Relaxed surfaces of HfO2 (Pca21)

Miller indices refer to the conventional cell with roughly a = 5.2 Å, b = 5.0 Å, c = 5.0 Å. A slab's termination, or an adsorbate's site, needn't be the most stable one. Unless it was free, the lattice is the bulk crystal's, which may come from another functional.

A (210) slab (20 Hf and 40 O atoms), relaxed in r2SCAN:
60
Lattice="5.0597 0 0 0 11.347 0 0 0 25.8673" pbc="T T F"
O 3.92 4.401 7.362
O 4.157 10.208 7.379
Hf 4.941 5.929 8.026
O 3.718 7.514 8.133
Hf 3.02 0.209 8.2
O 4.164 1.825 8.336
O 1.135 7.651 8.316
O 1.657 1.874 8.464
O 1.628 5.179 8.741
Hf 2.837 3.491 8.775
Hf 4.947 9.135 8.87
O 1.594 10.418 9.074
Hf 2.445 7.028 9.733
O 4.16 5.659 9.837
O 4.08 11.055 9.888
Hf 0.237 1.576 10.032
O 3.939 3.168 10.467
O 3.729 8.518 10.53
O 1.383 3.241 10.725
O 1.193 8.564 10.773
O 1.865 0.784 11.119
Hf 2.459 10.189 11.085
Hf 0.071 4.735 11.432
O 1.773 5.926 11.387
O 4.437 1.359 12.089
Hf 2.642 2.451 12.2
O 4.319 6.445 12.441
Hf 5.052 8.324 12.468
O 3.812 10.012 12.676
O 1.282 10.127 12.916
O 3.812 4.038 12.951
O 1.283 4.153 13.191
Hf 2.522 5.841 13.4
O 1.789 7.72 13.427
Hf 0.112 0.367 13.667
O 1.907 1.459 13.778
Hf 2.601 9.43 14.435
O 4.303 8.239 14.48
O 4.395 2.033 14.748
Hf 4.989 3.976 14.782
O 3.723 5.601 15.095
O 3.913 10.924 15.142
O 1.199 5.646 15.338
O 1.409 10.997 15.4
Hf 2.767 1.241 15.835
O 1.55 3.11 15.979
O 1.63 8.506 16.031
Hf 4.974 7.136 16.134
O 4.124 3.747 16.793
Hf 2.417 5.03 16.997
O 4.158 8.986 17.127
Hf 0.307 10.674 17.093
O 4.187 0.944 17.404
O 1.634 0.993 17.531
O 3.664 6.514 17.551
Hf 0.49 2.609 17.667
O 1.188 6.651 17.735
Hf 2.411 8.236 17.842
O 1.627 3.957 18.489
O 1.39 9.764 18.506

A (100) slab (8 Hf and 16 O atoms), relaxed in r2SCAN with the first 8 atoms held:
24
Lattice="5.0305 0 0 0 5.0597 0 0 0 25.3061" pbc="T T F"
Hf 3.859 2.532 11.171
Hf 1.172 0.002 11.512
O 2.163 1.825 12.039
O 4.835 3.796 12.559
O 4.835 1.266 12.747
O 2.163 4.354 13.267
Hf 1.172 2.532 13.794
Hf 3.859 0.002 14.135
O 0.045 1.225 7.663
O 2.488 3.944 7.877
Hf 1.225 2.504 8.6
Hf 3.826 0.054 8.782
O 2.772 1.635 9.439
O 0.117 3.772 9.735
O 0.147 1.258 10.234
O 2.795 4.259 10.608
O 2.795 1.729 14.698
O 0.147 3.788 15.072
O 0.117 1.243 15.572
O 2.772 4.164 15.867
Hf 3.826 2.584 16.525
Hf 1.225 5.034 16.706
O 2.488 1.414 17.43
O 0.045 3.755 17.643

A (110) slab (12 Hf and 24 O atoms), relaxed in r2SCAN:
36
Lattice="5.0597 0 0 0 7.2688 0 0 0 24.4899" pbc="T T F"
O 3.872 4.807 7.549
O 1.665 0.408 7.563
O 1.247 4.906 7.728
Hf 0.007 3.223 7.998
Hf 0.093 6.566 8.023
O 4.243 1.314 8.079
O 1.829 2.818 8.843
Hf 2.528 0.971 9.286
Hf 2.561 4.781 9.276
O 3.803 6.476 9.637
O 4.347 3.619 9.755
O 1.254 6.523 9.753
O 3.818 1.35 11.115
O 1.277 1.449 11.214
O 1.84 4.194 11.151
Hf 0.001 6.909 11.451
Hf 0.039 3.108 11.621
O 4.371 5.075 12.011
O 1.841 6.593 12.479
Hf 2.569 1.291 12.869
Hf 2.531 4.759 13.038
O 4.37 0.205 13.339
O 3.807 2.95 13.276
O 1.288 3.049 13.375
O 1.817 0.78 14.735
O 3.784 5.145 14.737
O 1.273 5.191 14.853
Hf 5.058 3.427 15.204
Hf 0.031 6.886 15.214
O 4.359 1.58 15.646
O 1.713 3.085 16.411
Hf 2.537 1.176 16.492
Hf 2.623 5.101 16.467
O 3.777 6.761 16.762
O 4.195 3.991 16.927
O 1.343 6.86 16.941

A (210) slab (32 Hf and 64 O atoms), relaxed in r2SCAN with the first 34 atoms held:
96
Lattice="5.0597 0 0 0 11.347 0 0 0 32.8456" pbc="T T F"
O 1.266 4.116 13.107
Hf 2.532 5.813 13.404
O 1.825 7.717 13.39
Hf 0.002 0.297 13.706
O 1.825 1.419 13.715
O 4.354 8.285 14.478
Hf 2.532 9.408 14.487
O 4.354 1.987 14.804
Hf 0.002 3.892 14.79
O 3.796 5.589 15.086
O 1.266 5.675 15.252
O 3.796 10.916 15.267
O 1.266 11.002 15.433
Hf 2.532 1.352 15.73
O 1.825 3.257 15.716
Hf 0.002 7.183 16.032
O 1.825 8.306 16.041
O 4.354 3.825 16.804
Hf 2.532 4.947 16.814
O 4.354 8.874 17.13
Hf 0.002 10.778 17.116
O 3.796 1.128 17.412
O 1.266 1.215 17.579
O 3.796 6.455 17.593
O 1.266 6.542 17.759
O 1.825 10.143 18.042
Hf 2.532 8.239 18.056
Hf 0.002 2.723 18.358
O 1.825 3.845 18.367
Hf 2.532 0.487 19.14
O 4.354 10.711 19.131
Hf 0.002 6.318 19.442
O 4.354 4.413 19.456
O 3.796 8.015 19.738
O 3.9 4.401 7.373
O 4.146 10.21 7.386
Hf 4.921 5.932 8.032
O 3.7 7.525 8.148
Hf 2.995 0.201 8.207
O 4.135 1.82 8.346
O 1.115 7.652 8.325
O 1.626 1.859 8.442
O 1.614 5.186 8.736
Hf 2.8 3.479 8.77
Hf 4.929 9.137 8.879
O 1.584 10.402 9.082
Hf 2.428 7.028 9.741
O 4.149 5.673 9.844
O 4.067 11.044 9.898
Hf 0.21 1.57 10.033
O 3.91 3.167 10.47
O 3.719 8.522 10.566
O 1.361 3.24 10.678
O 1.182 8.571 10.777
O 1.857 0.787 11.085
Hf 2.443 10.196 11.105
Hf 0.056 4.731 11.431
O 1.774 5.917 11.387
O 4.411 1.351 12.11
Hf 2.612 2.462 12.171
O 4.334 6.44 12.46
Hf 5.038 8.328 12.453
O 3.783 10.038 12.726
O 1.247 10.122 12.934
O 3.807 4.019 12.963
O 3.777 2.008 19.911
O 1.277 8.111 19.883
O 1.253 2.093 20.119
Hf 2.508 3.802 20.393
O 1.804 5.69 20.385
Hf 0.082 9.668 20.674
O 1.881 10.779 20.736
Hf 2.586 7.399 21.415
O 4.304 6.214 21.459
Hf 4.973 1.935 21.741
O 4.387 11.343 21.76
O 3.712 3.56 22.069
O 3.891 8.891 22.168
O 1.189 3.609 22.279
O 1.38 8.964 22.376
Hf 2.739 10.561 22.813
O 1.537 1.087 22.948
O 1.619 6.457 23.002
Hf 4.958 5.102 23.104
O 4.114 1.729 23.763
Hf 2.4 2.993 23.966
O 4.144 6.944 24.11
Hf 0.27 8.651 24.075
O 4.156 10.271 24.404
O 3.645 4.478 24.52
O 1.605 10.31 24.5
Hf 0.465 0.583 24.639
O 1.17 4.605 24.697
Hf 2.391 6.199 24.813
O 1.616 1.92 25.46
O 1.37 7.73 25.472

A (210) slab (20 Hf and 40 O atoms), relaxed in r2SCAN+rVV10:
60
Lattice="5.0443 0 0 0 11.3178 0 0 0 25.8329" pbc="T T F"
O 3.898 4.391 7.355
O 4.152 10.184 7.37
Hf 4.921 5.917 8.015
O 3.699 7.502 8.13
Hf 3.009 0.209 8.19
O 4.149 1.824 8.331
O 1.131 7.634 8.3
O 1.645 1.865 8.448
O 1.617 5.169 8.74
Hf 2.819 3.48 8.771
Hf 4.93 9.111 8.866
O 1.592 10.388 9.07
Hf 2.431 7.009 9.727
O 4.145 5.648 9.829
O 4.073 11.021 9.881
Hf 0.233 1.568 10.024
O 3.924 3.161 10.459
O 3.721 8.49 10.536
O 1.382 3.236 10.7
O 1.189 8.535 10.755
O 1.868 0.785 11.102
Hf 2.453 10.161 11.074
Hf 0.068 4.72 11.416
O 1.773 5.903 11.378
O 4.433 1.363 12.074
Hf 2.629 2.448 12.184
O 4.315 6.42 12.434
Hf 5.033 8.302 12.448
O 3.806 10.002 12.665
O 3.802 4.025 12.94
O 1.28 10.097 12.892
O 1.284 4.12 13.168
Hf 2.511 5.82 13.384
O 1.793 7.702 13.399
Hf 0.107 0.357 13.648
O 1.911 1.441 13.759
Hf 2.59 9.402 14.416
O 4.295 8.219 14.455
O 4.39 2.02 14.731
Hf 4.975 3.961 14.759
O 3.711 5.587 15.078
O 3.904 10.886 15.133
O 1.198 5.633 15.297
O 1.402 10.962 15.373
Hf 2.756 1.236 15.809
O 1.551 3.101 15.952
O 1.623 8.474 16.004
Hf 4.953 7.114 16.106
O 4.115 3.735 16.763
Hf 2.408 5.011 16.967
O 4.139 8.953 17.092
Hf 0.297 10.642 17.061
O 4.168 0.94 17.385
O 1.627 0.981 17.502
O 3.653 6.489 17.533
Hf 0.487 2.596 17.643
O 1.177 6.62 17.703
Hf 2.398 8.205 17.818
O 1.629 3.939 18.463
O 1.376 9.732 18.478

A (100) slab (8 Hf and 16 O atoms), relaxed in r2SCAN+rVV10 with the first 8 atoms held:
24
Lattice="5.0181 0 0 0 5.0443 0 0 0 25.2971" pbc="T T F"
Hf 3.851 2.519 11.17
Hf 1.167 5.041 11.511
O 2.148 1.829 12.029
O 4.815 3.78 12.566
O 4.815 1.258 12.731
O 2.148 4.351 13.268
Hf 1.167 2.519 13.786
Hf 3.851 5.041 14.127
O 0.047 1.22 7.662
O 2.482 3.937 7.884
Hf 1.224 2.495 8.606
Hf 3.823 0.055 8.789
O 2.775 1.636 9.443
O 0.128 3.764 9.751
O 0.157 1.256 10.227
O 2.801 4.257 10.615
O 2.801 1.735 14.682
O 0.157 3.778 15.07
O 0.128 1.242 15.546
O 2.775 4.158 15.854
Hf 3.823 2.577 16.508
Hf 1.224 5.017 16.691
O 2.482 1.415 17.413
O 0.047 3.742 17.635

A (110) slab (12 Hf and 24 O atoms), relaxed in r2SCAN+rVV10:
36
Lattice="5.0443 0 0 0 7.249 0 0 0 24.4607" pbc="T T F"
O 3.856 4.797 7.54
O 1.664 0.403 7.557
O 1.244 4.89 7.712
Hf 0.007 3.211 7.987
Hf 0.087 6.546 8.015
O 4.231 1.306 8.08
O 1.825 2.809 8.836
Hf 2.516 0.964 9.288
Hf 2.55 4.766 9.267
O 3.791 6.456 9.638
O 4.339 3.616 9.745
O 1.249 6.494 9.744
O 3.804 1.352 11.101
O 1.841 4.17 11.141
O 1.273 1.44 11.191
Hf 5.043 6.887 11.436
Hf 0.035 3.095 11.606
O 4.365 5.056 12.006
O 1.843 6.572 12.454
Hf 2.558 1.284 12.855
Hf 2.52 4.74 13.025
O 4.363 0.209 13.32
O 3.795 2.939 13.269
O 1.282 3.026 13.36
O 1.817 0.762 14.716
O 3.771 5.134 14.717
O 1.269 5.172 14.823
Hf 5.038 3.414 15.172
Hf 0.028 6.862 15.193
O 4.347 1.569 15.625
O 1.709 3.072 16.381
Hf 2.609 5.081 16.446
Hf 2.529 1.167 16.474
O 3.766 6.737 16.749
O 4.186 3.976 16.904
O 1.334 6.831 16.921

A (210) slab (32 Hf and 64 O atoms), relaxed in r2SCAN+rVV10 with the first 34 atoms held:
96
Lattice="5.0443 0 0 0 11.3178 0 0 0 32.7914" pbc="T T F"
O 1.258 4.09 13.084
Hf 2.519 5.792 13.386
O 1.829 7.699 13.36
Hf 5.041 0.291 13.688
O 1.829 1.4 13.694
O 4.351 8.272 14.458
Hf 2.519 9.382 14.464
O 4.351 1.973 14.792
Hf 5.041 3.881 14.767
O 3.78 5.582 15.069
O 1.258 5.659 15.216
O 3.78 10.882 15.256
O 1.258 10.958 15.403
Hf 2.519 1.342 15.705
O 1.829 3.25 15.68
Hf 5.041 7.159 16.008
O 1.829 8.268 16.013
O 4.351 3.822 16.778
Hf 2.519 4.932 16.784
O 4.351 8.841 17.112
Hf 5.041 10.748 17.086
O 3.78 1.132 17.388
O 1.258 1.209 17.535
O 3.78 6.432 17.576
O 1.258 6.508 17.723
Hf 2.519 8.21 18.025
O 1.829 10.118 17.999
Hf 5.041 2.709 18.327
O 1.829 3.819 18.333
Hf 2.519 0.482 19.103
O 4.351 10.69 19.097
O 4.351 4.391 19.431
Hf 5.041 6.299 19.406
O 3.78 8 19.708
O 3.876 4.39 7.364
O 4.134 10.188 7.376
Hf 4.897 5.92 8.02
O 3.677 7.513 8.142
Hf 2.98 0.202 8.197
O 4.117 1.819 8.341
O 1.108 7.635 8.306
O 1.611 1.851 8.426
O 1.599 5.176 8.733
Hf 2.781 3.469 8.766
Hf 4.908 9.113 8.873
O 1.577 10.372 9.077
Hf 2.41 7.008 9.732
O 4.131 5.663 9.834
O 4.056 11.01 9.89
Hf 0.203 1.561 10.026
O 3.892 3.16 10.462
O 3.704 8.494 10.567
O 1.356 3.234 10.655
O 1.172 8.54 10.757
O 1.858 0.788 11.066
Hf 2.431 10.166 11.091
Hf 0.05 4.717 11.415
O 1.772 5.894 11.375
O 4.407 1.355 12.094
Hf 2.598 2.458 12.155
Hf 5.016 8.307 12.435
O 4.327 6.416 12.454
O 3.768 10.022 12.714
O 1.238 10.094 12.906
O 3.791 4.006 12.954
O 1.269 8.085 19.837
O 3.76 1.996 19.885
O 1.245 2.069 20.078
O 1.805 5.674 20.338
Hf 2.493 3.784 20.357
Hf 0.076 9.633 20.637
O 1.884 10.736 20.697
O 4.295 6.197 21.416
Hf 2.573 7.374 21.377
Hf 4.953 1.924 21.7
O 4.38 11.302 21.725
O 3.694 3.551 22.034
O 3.878 8.856 22.137
O 1.182 3.597 22.224
O 1.37 8.93 22.329
Hf 2.725 10.529 22.766
O 1.534 1.08 22.901
O 1.609 6.427 22.957
Hf 4.933 5.082 23.06
O 4.1 1.719 23.714
Hf 2.386 2.977 23.918
Hf 0.259 8.621 24.026
O 4.122 6.914 24.059
O 4.133 10.239 24.366
O 3.63 4.455 24.485
O 1.595 10.271 24.45
Hf 0.457 0.571 24.594
O 1.155 4.578 24.65
Hf 2.375 6.17 24.771
O 1.612 1.903 25.416
O 1.354 7.701 25.427
